Relaxed surfaces of ZnAl6Si2 (C2/m)

Miller indices refer to the conventional cell with roughly a = 8.8 Å, b = 3.9 Å, c = 8.4 Å, beta = 108.4°. A slab's termination, or an adsorbate's site, needn't be the most stable one. Unless it was free, the lattice is the bulk crystal's, which may come from another functional.

A (310) slab (30 Al, 10 Si and 5 Zn atoms), relaxed in r2SCAN+rVV10:
45
Lattice="7.3065 0 0 -1.46 8.2293 0 0 0 23.103" pbc="T T F"
Zn 6.31 1.165 6.947
Al 5.795 3.844 6.941
Al 3.177 4.794 6.93
Al 0.56 5.709 6.933
Al 5.268 6.679 6.91
Al 1.539 0.253 6.983
Al 3.72 2.017 6.997
Si 2.625 7.536 7
Si 1.104 2.978 7.06
Al 4.744 5.156 9.24
Al 2.116 6.097 9.236
Si -0.499 6.962 9.225
Al 4.237 7.936 9.241
Zn 3.118 0.592 9.298
Al 0.537 1.464 9.302
Si 5.262 2.435 9.311
Al 2.66 3.3 9.275
Al 0.044 4.229 9.266
Al 1.613 4.567 11.547
Al 6.304 5.522 11.524
Si 3.699 6.393 11.476
Al 1.118 7.349 11.536
Zn 0 0 11.551
Al 4.728 0.881 11.567
Si 2.147 1.836 11.627
Al -0.458 2.707 11.579
Al 4.233 3.663 11.556
Al 5.802 4 13.837
Al 3.187 4.929 13.828
Si 0.584 5.795 13.792
Al 5.309 6.766 13.8
Zn 2.728 7.637 13.805
Al 1.61 0.294 13.862
Si 6.346 1.267 13.878
Al 3.731 2.133 13.867
Al 1.103 3.074 13.863
Si 4.742 5.252 16.043
Si 3.222 0.693 16.103
Al 2.127 6.212 16.106
Al 4.308 7.976 16.12
Al 0.578 1.55 16.193
Al 5.286 2.521 16.17
Al 2.67 3.436 16.173
Al 0.051 4.385 16.162
Zn -0.463 7.064 16.156

A (11-3) slab (30 Al, 10 Si and 5 Zn atoms), relaxed in r2SCAN+rVV10:
45
Lattice="4.8061 0 0 -2.1396 12.5658 0 0 0 23.0472" pbc="T T F"
Al 0.829 1.372 6.927
Zn 3.289 2.72 6.889
Al 3.379 8.303 6.876
Al 0.997 9.695 6.859
Al -1.394 11.135 6.864
Si 1.034 12.552 6.946
Al 0.951 4.103 6.994
Si 3.352 5.541 6.974
Al 0.981 6.892 6.958
Al 3.934 1.31 9.202
Al 3.972 4.087 9.208
Al -0.725 6.881 9.236
Si 1.742 8.325 9.16
Al -0.613 9.673 9.23
Al 1.795 11.074 9.187
Al -0.599 12.473 9.219
Si 1.556 2.704 9.277
Zn 1.632 5.512 9.287
Al 2.349 1.237 11.529
Al -0.05 2.664 11.518
Al 2.374 4.076 11.536
Si -0.025 5.42 11.522
Al 2.442 6.855 11.531
Zn 0.08 8.234 11.524
Al 2.524 9.612 11.516
Si 0.185 11.047 11.525
Al 2.592 12.391 11.511
Si 0.744 1.197 13.77
Al 3.171 2.591 13.845
Al 0.759 3.994 13.828
Al 0.773 6.794 13.817
Al 0.885 9.586 13.812
Zn -1.472 10.955 13.76
Al 0.994 12.381 13.839
Al 3.171 5.393 13.86
Si 3.224 8.142 13.887
Al 1.47 2.53 16.121
Si 3.932 3.915 16.101
Al -0.821 9.575 16.089
Si 1.614 10.926 16.074
Al -0.791 12.364 16.054
Zn 3.817 1.181 16.158
Al 1.554 5.333 16.183
Al -0.837 6.772 16.188
Al 1.587 8.165 16.171

A (001) slab (12 Al, 4 Si and 2 Zn atoms), relaxed in r2SCAN+rVV10 with the first 8 atoms held:
18
Lattice="3.8914 0 0 -1.9457 4.3947 0 0 0 29.0128" pbc="T T F"
Al 0 1.861 11.385
Al 1.946 0.107 12.288
Al 1.946 2.738 13.186
Si 0 1.004 14.045
Al 0 3.671 14.968
Zn 1.946 1.967 15.835
Al 0 0.264 16.703
Si 0 2.93 17.625
Al 1.946 1.368 7.13
Zn 1.946 4.038 7.379
Al 0 2.671 8.641
Si 1.946 0.94 9.668
Al 1.946 3.626 10.446
Al 1.946 1.171 18.454
Al 1.946 3.856 19.381
Al 0 2.071 20.275
Al 1.946 0.331 21.309
Si 1.946 2.968 21.816

A (11-1) slab (24 Al, 8 Si and 4 Zn atoms), relaxed in r2SCAN+rVV10 with the first 14 atoms held:
36
Lattice="4.8061 0 0 1.0112 8.4021 0 0 0 27.081" pbc="T T F"
Al 3.357 5.789 11.096
Zn 1.655 2.182 11.466
Al 0.965 6.976 11.836
Al 4.116 3.341 12.237
Al 3.371 8.158 12.575
Si 1.748 4.55 12.982
Si 4.793 0.904 13.337
Al 4.182 5.698 13.744
Al 2.425 2.112 14.082
Al 1.781 6.879 14.483
Zn 4.886 3.272 14.853
Al 4.196 8.067 15.223
Al 2.541 4.432 15.624
Al 0.784 0.846 15.962
Al 2.679 3.346 7.132
Al 2.164 8.245 7.529
Al 5.044 4.523 7.715
Zn 3.54 0.97 7.783
Al 2.616 5.763 8.401
Al 0.948 2.163 8.895
Al 4.951 7.016 9.063
Si 3.346 3.385 9.665
Si 2.56 8.213 10.077
Al 0.961 4.607 10.387
Al 3.969 0.978 10.664
Si 5.014 5.646 16.38
Si 3.208 1.936 16.681
Al 2.566 6.786 17.098
Al 0.847 3.237 17.406
Al 4.96 8.04 17.955
Zn 3.27 4.415 18.225
Al 1.508 0.74 18.733
Al 0.872 5.59 19.144
Al 3.896 2.093 19.307
Si 3.308 6.723 19.542
Si 1.496 3.123 19.86

A (010) slab (36 Al, 12 Si and 6 Zn atoms), relaxed in r2SCAN+rVV10:
54
Lattice="8.3578 0 0 2.5527 8.4105 0 0 0 23.6686" pbc="T T F"
Zn 0 0 6.932
Al 2.69 0 6.928
Al 5.667 0 6.928
Al 5.5 2.777 6.917
Al 8.314 2.827 6.902
Al 2.596 5.584 6.902
Al 5.41 5.633 6.917
Si 2.689 2.775 7.027
Si 8.222 5.636 7.027
Al 1.327 1.403 8.92
Al 4.122 1.396 8.902
Si 6.929 1.463 8.943
Zn 1.276 4.205 8.928
Al 4.022 4.173 8.903
Al 6.889 4.238 8.903
Si 3.981 6.947 8.943
Al 6.789 7.015 8.902
Al 9.583 7.007 8.92
Zn 0 0 10.839
Al 5.606 0.028 10.852
Si 2.717 2.749 10.869
Al 5.507 2.804 10.856
Al 8.317 2.846 10.874
Al 2.593 5.564 10.874
Al 5.404 5.606 10.856
Si 8.193 5.662 10.869
Al 5.305 8.383 10.852
Al 1.317 1.359 12.795
Al 4.127 1.401 12.812
Si 6.917 1.456 12.8
Zn 1.276 4.205 12.83
Al 4.029 4.177 12.817
Al 6.882 4.233 12.817
Si 3.994 6.954 12.8
Al 6.783 7.01 12.812
Al 9.593 7.052 12.795
Zn 0 0 14.741
Si 2.705 2.742 14.726
Al 8.307 2.802 14.749
Al 2.603 5.608 14.749
Si 8.206 5.669 14.726
Al 5.613 0.032 14.765
Al 5.512 2.809 14.766
Al 5.398 5.601 14.766
Al 5.298 8.378 14.765
Si 6.945 1.431 16.642
Si 3.965 6.98 16.642
Zn 1.276 4.205 16.736
Al 3.967 4.206 16.741
Al 6.944 4.205 16.741
Al 1.32 1.378 16.766
Al 4.134 1.428 16.752
Al 6.776 6.983 16.752
Al 9.591 7.032 16.766

A (110) slab (18 Al, 6 Si and 3 Zn atoms), relaxed in r2SCAN+rVV10:
27
Lattice="4.8061 0 0 -2.2196 8.0577 0 0 0 23.3777" pbc="T T F"
Al 0.915 4.655 6.969
Al 0.474 7.332 7.041
Si 1.725 2.07 7.074
Zn 0.241 0.144 7.934
Al -0.696 2.691 8.017
Al -1.511 5.513 8.001
Al 2.564 0.743 9.348
Al 1.727 3.446 9.329
Si 0.869 6.079 9.371
Si 0.128 1.548 10.515
Al -0.691 4.209 10.469
Al -1.465 6.927 10.451
Al 2.526 2.228 11.682
Al 1.716 4.962 11.695
Zn 1.011 7.624 11.689
Al 0.901 0.263 12.926
Al 0.127 2.981 12.909
Si -0.692 5.642 12.863
Si 3.373 1.111 14.007
Al 2.515 3.744 14.049
Al 1.678 6.447 14.03
Al 0.946 1.677 15.377
Al 0.132 4.498 15.361
Zn -0.805 7.046 15.443
Si 2.517 5.12 16.304
Al 1.549 7.916 16.337
Al 3.327 2.535 16.409

A (11-2) slab (24 Al, 8 Si and 4 Zn atoms), relaxed in r2SCAN+rVV10 with the first 14 atoms held:
36
Lattice="4.8061 0 0 -0.5642 10.079 0 0 0 24.9386" pbc="T T F"
Al 1.781 9.769 10.424
Al -0.046 1.058 10.723
Al 2.36 2.419 11.021
Si -0.013 3.756 11.353
Al 2.425 5.145 11.649
Zn 0.08 6.497 11.985
Al 2.541 7.848 12.322
Si 0.173 9.237 12.617
Al 3.17 0.495 12.949
Al 0.77 1.856 13.248
Al 3.185 3.224 13.546
Al 0.784 4.584 13.845
Si 3.218 5.922 14.177
Al 0.85 7.311 14.472
Si 3.427 5.043 7.164
Al 1.029 6.156 7.383
Al 3.386 7.618 7.618
Al 0.98 8.91 7.839
Al 3.934 0.242 8.143
Si 1.562 1.536 8.54
Al 4.019 2.925 8.661
Zn 1.648 4.187 9.088
Al 4.108 5.652 9.549
Si 1.722 7.102 9.831
Al 4.177 8.394 10.137
Zn 3.312 8.643 14.771
Al 0.95 10.018 15.116
Si 3.97 1.254 15.338
Al 1.611 2.697 15.874
Al 4.006 4.096 16.229
Al 1.6 5.467 16.421
Al 3.99 6.791 16.71
Si 1.583 8.14 16.971
Al 3.926 9.415 17.288
Zn 2.047 0.677 17.689
Al 4.418 1.93 17.804

A (201) slab (24 Al, 8 Si and 4 Zn atoms), relaxed in r2SCAN+rVV10 with the first 14 atoms held:
36
Lattice="3.8914 0 0 -1.9457 10.512 0 0 0 26.9979" pbc="T T F"
Al 0 7.195 11.073
Zn 1.946 2.852 11.447
Al 1.946 9.021 11.821
Al 0 4.618 12.18
Al 1.946 0.336 12.58
Si 1.946 6.441 12.896
Si 0 2.115 13.341
Al 0 8.22 13.657
Al 1.946 3.938 14.057
Al 1.946 10.047 14.416
Zn 0 5.704 14.79
Al 1.946 1.361 15.164
Al 1.946 7.47 15.523
Al 0 3.189 15.923
Al -0.001 2.67 7.165
Al -0.003 8.938 7.585
Al 1.946 4.452 7.704
Zn -0.005 0.153 7.84
Al -0.005 6.298 8.351
Al 1.943 1.738 8.87
Al 1.945 8.043 9.266
Si -0.007 3.618 9.639
Si -0.006 9.831 10.079
Al 1.945 5.419 10.272
Al -0.004 1.088 10.724
Si -0.001 9.341 16.195
Si 1.946 4.827 16.86
Al -0.001 0.483 16.966
Al -0.002 6.613 17.316
Al 1.945 2.306 17.788
Zn 1.944 8.431 18.024
Al 0.003 4.017 18.805
Al 0 10.149 18.938
Si -0.002 1.398 19.331
Al 1.949 5.939 19.392
Si 0.005 7.657 19.653

A (111) slab (48 Al, 16 Si and 8 Zn atoms), relaxed in r2SCAN+rVV10:
72
Lattice="4.8061 0 0 -1.2883 18.3937 0 0 0 26.3171" pbc="T T F"
Zn 4.647 0.084 7.239
Si 2.355 7.153 7.526
Si 1.903 16.36 7.577
Al 0.363 14.058 7.737
Al 0.932 4.974 7.811
Al 4.291 2.519 7.999
Al 3.574 11.79 7.979
Al 2.233 0.497 8.122
Al 2.079 9.545 8.365
Al -0.042 7.524 8.516
Al -0.44 16.521 8.687
Al 3.365 5.113 9
Al 2.751 14.276 8.978
Al 1.828 2.873 9.327
Al 1.168 11.972 9.324
Si -0.39 9.819 9.66
Si 0.095 0.543 9.903
Zn 2.449 7.386 10.108
Zn 1.989 16.748 10.1
Si 0.311 14.376 10.443
Si 0.906 5.205 10.504
Al 4.17 2.998 10.75
Al 3.534 12.201 10.738
Al 2.501 0.742 11.03
Al 1.935 9.888 11.104
Al 0.141 7.698 11.35
Al -0.372 16.859 11.45
Al 2.72 14.683 11.733
Al 3.363 5.471 11.789
Al 1.731 3.248 12.116
Al 1.128 12.411 12.144
Al -0.492 10.181 12.431
Al 0.131 0.973 12.514
Si 2.676 7.922 12.841
Si 2.07 17.134 12.869
Zn 0.378 14.836 13.134
Zn 1 5.727 13.184
Si 4.114 3.429 13.448
Si 3.509 12.641 13.476
Al 2.535 1.196 13.803
Al 1.87 10.382 13.886
Al 0.25 8.152 14.173
Al -0.353 17.315 14.202
Al 2.822 15.092 14.528
Al 3.465 5.88 14.584
Al 1.75 3.704 14.867
Al 1.237 12.865 14.967
Al -0.557 10.675 15.213
Al 0.166 1.427 15.287
Al 2.65 8.362 15.579
Al 2.014 17.565 15.568
Si 0.472 15.358 15.814
Si 1.067 6.187 15.874
Zn 4.195 3.814 16.217
Zn 3.736 13.176 16.209
Si 2.571 1.626 16.414
Si 1.768 10.744 16.657
Al 0.21 8.59 16.993
Al -0.45 17.69 16.99
Al 3.434 6.287 17.34
Al 2.819 15.45 17.317
Al 1.818 4.042 17.63
Al 1.42 13.038 17.801
Al -0.701 11.018 17.952
Al 0.433 1.672 18.196
Al 2.61 8.773 18.338
Al 1.893 18.044 18.318
Al 0.446 15.589 18.506
Al 1.015 6.505 18.58
Si 4.282 4.203 18.74
Si 3.83 13.41 18.791
Zn 2.825 2.086 19.079

A (100) slab (18 Al, 6 Si and 3 Zn atoms), relaxed in r2SCAN+rVV10:
27
Lattice="3.8914 0 0 0 8.3578 0 0 0 25.2332" pbc="T T F"
Al 0 3.002 7.047
Si 0 0.142 7.235
Al 0 5.79 7.152
Al 1.946 1.531 8.268
Al 1.946 4.351 8.446
Zn 1.946 7.089 8.41
Al 0 0.052 9.84
Al 0 2.904 9.802
Si 0 5.663 9.894
Si 1.946 1.46 11.017
Al 1.946 4.26 11.219
Al 1.946 7.049 11.231
Zn 0 0 12.617
Al 0 2.73 12.557
Al 0 5.628 12.676
Al 1.946 1.309 14.002
Al 1.946 4.098 14.015
Si 1.946 6.898 14.216
Si 0 2.695 15.339
Al 0 5.454 15.431
Al 0 8.306 15.393
Zn 1.946 1.269 16.823
Al 1.946 4.007 16.787
Al 1.946 6.827 16.965
Si 0 8.216 17.998
Al 0 2.568 18.081
Al 0 5.356 18.187
